Relaxed surfaces of AsAg7Au8 (I4/mmm)

Miller indices refer to the conventional cell with roughly a = 8.2 Å, c = 8.3 Å. A slab's termination, or an adsorbate's site, needn't be the most stable one. Unless it was free, the lattice is the bulk crystal's, which may come from another functional.

A (111) slab (28 Ag, 4 As and 32 Au atoms), relaxed in RPBE with the first 32 atoms held:
64
Lattice="11.8272 0 0 5.9136 10.3608 0 0 0 21.7013" pbc="T T F"
Au 1.483 1.025 9.646
Au 4.431 1.01 9.635
Au 7.396 1.01 9.635
Au 10.344 1.025 9.646
Ag 2.958 3.61 9.637
As 5.914 3.61 9.637
Ag 8.869 3.61 9.637
Ag 11.827 3.61 9.637
Au 4.431 6.211 9.638
Au 7.396 6.211 9.638
Au 10.344 6.195 9.628
Au 13.31 6.195 9.628
Ag 5.914 8.791 9.636
Ag 8.87 8.791 9.637
Ag 11.827 8.79 9.638
Ag 14.784 8.791 9.637
Ag 2.957 1.923 12.065
Ag 5.914 1.923 12.064
Ag 8.87 1.923 12.065
Ag 11.827 1.922 12.066
Au 4.431 4.518 12.073
Au 7.396 4.518 12.073
Au 10.344 4.503 12.063
Au 13.31 4.503 12.063
Ag 5.914 7.103 12.065
Ag 8.872 7.103 12.065
As 11.827 7.103 12.065
Ag 14.783 7.103 12.065
Au 7.396 9.688 12.056
Au 10.344 9.703 12.066
Au 13.31 9.703 12.066
Au 16.258 9.688 12.056
Au 10.254 2.877 7.144
Au 13.401 2.877 7.144
Ag 5.914 5.368 7.137
Ag 2.941 0.16 7.168
Ag 5.914 0.191 7.199
Ag 8.886 0.16 7.168
Au 4.457 2.806 7.2
Au 7.37 2.806 7.2
Ag 8.879 5.378 7.172
Ag 11.827 5.398 7.165
Ag 14.775 5.378 7.172
Au 7.396 7.911 7.23
Au 16.258 7.911 7.23
Au 10.357 7.982 7.216
Au 13.298 7.982 7.216
As 11.827 0.775 7.332
As 5.914 9.938 14.369
Ag 2.941 0.193 14.533
Ag 5.914 0.162 14.502
Ag 8.886 0.193 14.533
Au 4.443 2.732 14.486
Au 7.384 2.732 14.486
Au 10.345 2.802 14.471
Au 13.31 2.802 14.471
Ag 5.914 5.315 14.536
Ag 8.861 5.335 14.529
Ag 14.793 5.335 14.529
Au 10.371 7.907 14.502
Au 13.283 7.907 14.502
Ag 11.827 5.346 14.565
Au 7.487 7.836 14.558
Au 16.167 7.836 14.558

A (111) slab with CO2H added as an adsorbate (28 Ag, 4 As, 32 Au, 1 C, 1 H and 2 O atoms), relaxed in RPBE with the first 32 atoms held:
68
Lattice="11.8272 0 0 5.9136 10.3608 0 0 0 21.7013" pbc="T T F"
Ag 2.941 0.16 5.918
Ag 5.914 0.191 5.949
Ag 8.886 0.16 5.918
Au 4.457 2.806 5.95
Au 7.37 2.806 5.95
Au 10.254 2.877 5.894
Au 13.401 2.877 5.894
Ag 5.914 5.368 5.887
Ag 8.879 5.378 5.922
Ag 11.827 5.398 5.915
Ag 14.775 5.378 5.922
Au 7.396 7.911 5.98
Au 16.258 7.911 5.98
Au 10.357 7.982 5.966
Au 13.298 7.982 5.966
As 11.827 0.775 6.082
Au 1.483 1.025 8.396
Au 4.431 1.01 8.385
Au 7.396 1.01 8.385
Au 10.344 1.025 8.396
Ag 2.958 3.61 8.387
As 5.914 3.61 8.387
Ag 8.869 3.61 8.387
Ag 11.827 3.61 8.387
Au 4.431 6.211 8.388
Au 7.396 6.211 8.388
Au 10.344 6.195 8.378
Au 13.31 6.195 8.378
Ag 5.914 8.791 8.386
Ag 8.87 8.791 8.387
Ag 11.827 8.79 8.388
Ag 14.784 8.791 8.387
Ag 2.937 1.864 10.807
Ag 5.908 1.871 10.785
Ag 8.895 1.885 10.793
Ag 11.826 1.923 10.833
Au 4.422 4.483 10.761
Au 7.37 4.466 10.755
Au 10.378 4.518 10.765
Au 13.296 4.511 10.758
Ag 5.884 7.058 10.781
Ag 8.872 7.052 10.788
Ag 14.738 7.059 10.787
Au 7.403 9.678 10.833
Au 10.313 9.665 10.83
Au 13.312 9.66 10.787
Au 16.251 9.672 10.803
As 11.591 7.308 11.384
As 5.877 9.939 13.083
Ag 5.949 0.16 13.215
Au 4.459 2.713 13.184
Au 7.401 2.679 13.202
Au 10.338 2.75 13.213
Au 13.31 2.798 13.201
Ag 8.836 5.256 13.199
Ag 14.815 5.283 13.24
Au 7.365 7.719 13.188
Ag 8.905 0.158 13.301
Ag 2.877 0.257 13.323
Ag 5.909 5.225 13.255
Ag 11.844 5.251 13.309
Au 16.195 7.782 13.329
Au 13.394 7.869 13.292
Au 10.387 7.855 13.65
C 9.667 8.537 15.497
O 9.183 9.659 15.683
O 9.817 7.679 16.545
H 9.48 8.154 17.34

A (111) slab with CO2H added as an adsorbate (28 Ag, 4 As, 32 Au, 1 C, 1 H and 2 O atoms), relaxed in RPBE with the first 32 atoms held:
68
Lattice="11.8272 0 0 5.9136 10.3608 0 0 0 21.7013" pbc="T T F"
Ag 2.941 0.16 5.918
Ag 5.914 0.191 5.949
Ag 8.886 0.16 5.918
Au 4.457 2.806 5.95
Au 7.37 2.806 5.95
Au 10.254 2.877 5.894
Au 13.401 2.877 5.894
Ag 5.914 5.368 5.887
Ag 8.879 5.378 5.922
Ag 11.827 5.398 5.915
Ag 14.775 5.378 5.922
Au 7.396 7.911 5.98
Au 16.258 7.911 5.98
Au 10.357 7.982 5.966
Au 13.298 7.982 5.966
As 11.827 0.775 6.082
Au 1.483 1.025 8.396
Au 4.431 1.01 8.385
Au 7.396 1.01 8.385
Au 10.344 1.025 8.396
Ag 2.958 3.61 8.387
As 5.914 3.61 8.387
Ag 8.869 3.61 8.387
Ag 11.827 3.61 8.387
Au 4.431 6.211 8.388
Au 7.396 6.211 8.388
Au 10.344 6.195 8.378
Au 13.31 6.195 8.378
Ag 5.914 8.791 8.386
Ag 8.87 8.791 8.387
Ag 11.827 8.79 8.388
Ag 14.784 8.791 8.387
Ag 2.934 1.889 10.795
Ag 5.919 1.875 10.791
Ag 8.895 1.868 10.796
Ag 11.833 1.924 10.836
Au 4.454 4.474 10.758
Au 7.4 4.479 10.768
Au 10.355 4.505 10.762
Au 13.277 4.523 10.765
Ag 5.932 7.06 10.796
Ag 8.904 7.054 10.777
Ag 14.786 7.06 10.792
Au 7.407 9.673 10.806
Au 10.338 9.669 10.796
Au 13.334 9.663 10.811
Au 16.272 9.672 10.806
As 12.05 7.319 11.35
As 5.93 9.961 13.098
Ag 5.892 0.167 13.235
Au 4.431 2.689 13.2
Au 7.386 2.696 13.194
Au 10.339 2.766 13.207
Au 13.318 2.769 13.211
Ag 8.836 5.276 13.236
Ag 14.818 5.278 13.204
Au 4.439 7.763 13.234
Ag 2.923 0.166 13.295
Ag 8.915 0.178 13.272
Ag 5.914 5.239 13.257
Ag 11.811 5.267 13.294
Au 7.449 7.792 13.318
Au 10.259 7.857 13.254
Au 13.311 7.909 13.657
H 15.233 7.439 15.706
C 13.559 8.337 15.728
O 12.699 8.936 16.33
O 14.653 7.849 16.381

A (111) slab with CO2H added as an adsorbate (28 Ag, 4 As, 32 Au, 1 C, 1 H and 2 O atoms), relaxed in RPBE with the first 32 atoms held:
68
Lattice="11.8272 0 0 5.9136 10.3608 0 0 0 21.7013" pbc="T T F"
Ag 2.941 0.16 5.918
Ag 5.914 0.191 5.949
Ag 8.886 0.16 5.918
Au 4.457 2.806 5.95
Au 7.37 2.806 5.95
Au 10.254 2.877 5.894
Au 13.401 2.877 5.894
Ag 5.914 5.368 5.887
Ag 8.879 5.378 5.922
Ag 11.827 5.398 5.915
Ag 14.775 5.378 5.922
Au 7.396 7.911 5.98
Au 16.258 7.911 5.98
Au 10.357 7.982 5.966
Au 13.298 7.982 5.966
As 11.827 0.775 6.082
Au 1.483 1.025 8.396
Au 4.431 1.01 8.385
Au 7.396 1.01 8.385
Au 10.344 1.025 8.396
Ag 2.958 3.61 8.387
As 5.914 3.61 8.387
Ag 8.869 3.61 8.387
Ag 11.827 3.61 8.387
Au 4.431 6.211 8.388
Au 7.396 6.211 8.388
Au 10.344 6.195 8.378
Au 13.31 6.195 8.378
Ag 5.914 8.791 8.386
Ag 8.87 8.791 8.387
Ag 11.827 8.79 8.388
Ag 14.784 8.791 8.387
Au 4.412 4.504 10.746
Au 10.354 4.51 10.723
Au 13.286 4.537 10.708
Ag 2.93 1.859 10.827
Ag 5.895 1.894 10.777
Ag 8.874 1.909 10.777
Ag 11.821 1.915 10.823
Au 7.367 4.507 10.755
Ag 5.916 7.087 10.781
Ag 8.938 7.079 10.788
Ag 14.707 7.084 10.75
Au 10.357 9.648 10.811
Au 13.294 9.699 10.77
Au 16.243 9.693 10.775
Au 7.435 9.692 10.868
As 10.783 7.867 12.803
Au 13.241 2.954 13.125
Ag 11.799 5.399 13.104
As 5.826 10.006 13.054
Ag 5.855 0.231 13.246
Au 7.362 2.738 13.187
Au 4.427 2.793 13.161
Au 10.293 2.843 13.161
Ag 5.884 5.287 13.244
Ag 8.812 5.352 13.172
Ag 14.778 5.366 13.194
Au 16.147 7.833 13.248
Au 13.353 7.949 13.155
Ag 8.861 0.237 13.251
Au 7.279 7.791 13.254
Ag 2.7 0.454 13.516
Au 9.64 8.485 14.826
O 2.229 0.743 15.898
O 8.823 9.073 16.721
C 8.297 10.246 16.797
H 2.026 0.138 17.82

A (111) slab with CO2H added as an adsorbate (28 Ag, 4 As, 32 Au, 1 C, 1 H and 2 O atoms), relaxed in RPBE with the first 32 atoms held:
68
Lattice="11.8272 0 0 5.9136 10.3608 0 0 0 21.7013" pbc="T T F"
Ag 2.941 0.16 5.918
Ag 5.914 0.191 5.949
Ag 8.886 0.16 5.918
Au 4.457 2.806 5.95
Au 7.37 2.806 5.95
Au 10.254 2.877 5.894
Au 13.401 2.877 5.894
Ag 5.914 5.368 5.887
Ag 8.879 5.378 5.922
Ag 11.827 5.398 5.915
Ag 14.775 5.378 5.922
Au 7.396 7.911 5.98
Au 16.258 7.911 5.98
Au 10.357 7.982 5.966
Au 13.298 7.982 5.966
As 11.827 0.775 6.082
Au 1.483 1.025 8.396
Au 4.431 1.01 8.385
Au 7.396 1.01 8.385
Au 10.344 1.025 8.396
Ag 2.958 3.61 8.387
As 5.914 3.61 8.387
Ag 8.869 3.61 8.387
Ag 11.827 3.61 8.387
Au 4.431 6.211 8.388
Au 7.396 6.211 8.388
Au 10.344 6.195 8.378
Au 13.31 6.195 8.378
Ag 5.914 8.791 8.386
Ag 8.87 8.791 8.387
Ag 11.827 8.79 8.388
Ag 14.784 8.791 8.387
Ag 2.934 1.881 10.779
Ag 5.915 1.885 10.778
Ag 8.894 1.894 10.783
Ag 11.817 1.906 10.804
Au 4.412 4.494 10.837
Au 7.36 4.471 10.758
Au 10.351 4.484 10.803
Au 13.32 4.474 10.836
Ag 14.769 7.045 10.793
Ag 5.913 7.058 10.806
Ag 8.88 7.061 10.77
Au 7.397 9.665 10.802
Au 10.356 9.676 10.776
Au 13.314 9.694 10.763
Au 16.258 9.676 10.798
As 11.831 6.752 11.186
As 5.963 9.98 13.125
Ag 5.928 0.152 13.224
Au 13.301 2.628 13.154
Au 4.466 2.662 13.179
Au 7.39 2.711 13.2
Au 10.327 2.74 13.175
Ag 8.846 5.299 13.219
Au 16.219 7.843 13.232
Au 10.339 7.914 13.191
Au 13.319 7.979 13.157
Ag 2.974 0.121 13.289
Ag 8.893 0.164 13.283
Ag 5.935 5.289 13.251
Au 7.465 7.813 13.289
Ag 3.003 5.255 13.351
Ag 11.871 5.344 13.536
O 14.495 5.132 15.641
O 12.205 4.949 15.729
C 13.378 4.993 16.218
H 13.423 4.892 17.327

A (111) slab (28 Ag, 4 As and 32 Au atoms), relaxed in RPBE with the first 32 atoms held:
64
Lattice="11.8272 0 0 5.9136 10.3608 0 0 0 21.7013" pbc="T T F"
Ag 2.941 0.16 5.918
Ag 5.914 0.191 5.949
Ag 8.886 0.16 5.918
Au 4.457 2.806 5.95
Au 7.37 2.806 5.95
Au 10.254 2.877 5.894
Au 13.401 2.877 5.894
Ag 5.914 5.368 5.887
Ag 8.879 5.378 5.922
Ag 11.827 5.398 5.915
Ag 14.775 5.378 5.922
Au 7.396 7.911 5.98
Au 16.258 7.911 5.98
Au 10.357 7.982 5.966
Au 13.298 7.982 5.966
As 11.827 0.775 6.082
Au 1.483 1.025 8.396
Au 4.431 1.01 8.385
Au 7.396 1.01 8.385
Au 10.344 1.025 8.396
Ag 2.958 3.61 8.387
As 5.914 3.61 8.387
Ag 8.869 3.61 8.387
Ag 11.827 3.61 8.387
Au 4.431 6.211 8.388
Au 7.396 6.211 8.388
Au 10.344 6.195 8.378
Au 13.31 6.195 8.378
Ag 5.914 8.791 8.386
Ag 8.87 8.791 8.387
Ag 11.827 8.79 8.388
Ag 14.784 8.791 8.387
As 11.828 6.856 10.55
Ag 5.914 1.849 10.804
Ag 2.934 1.87 10.803
Ag 8.894 1.87 10.803
Au 10.345 4.447 10.806
Au 13.309 4.447 10.806
Au 4.451 4.461 10.784
Au 7.377 4.461 10.785
Ag 8.872 7.044 10.803
Ag 14.782 7.044 10.803
Ag 5.914 7.051 10.815
Au 7.396 9.659 10.804
Au 10.343 9.65 10.807
Au 13.312 9.65 10.807
Au 16.259 9.659 10.804
Ag 11.827 1.875 10.854
As 5.914 9.879 13.144
Ag 5.914 0.11 13.238
Au 4.444 2.684 13.217
Au 7.383 2.684 13.217
Au 10.342 2.761 13.23
Au 13.313 2.762 13.23
Au 10.394 7.865 13.222
Au 13.26 7.866 13.222
Ag 2.94 0.145 13.273
Ag 8.887 0.146 13.273
Ag 5.914 5.27 13.264
Ag 8.865 5.291 13.252
Ag 11.827 5.313 13.33
Ag 14.79 5.291 13.252
Au 7.498 7.793 13.273
Au 16.157 7.794 13.273
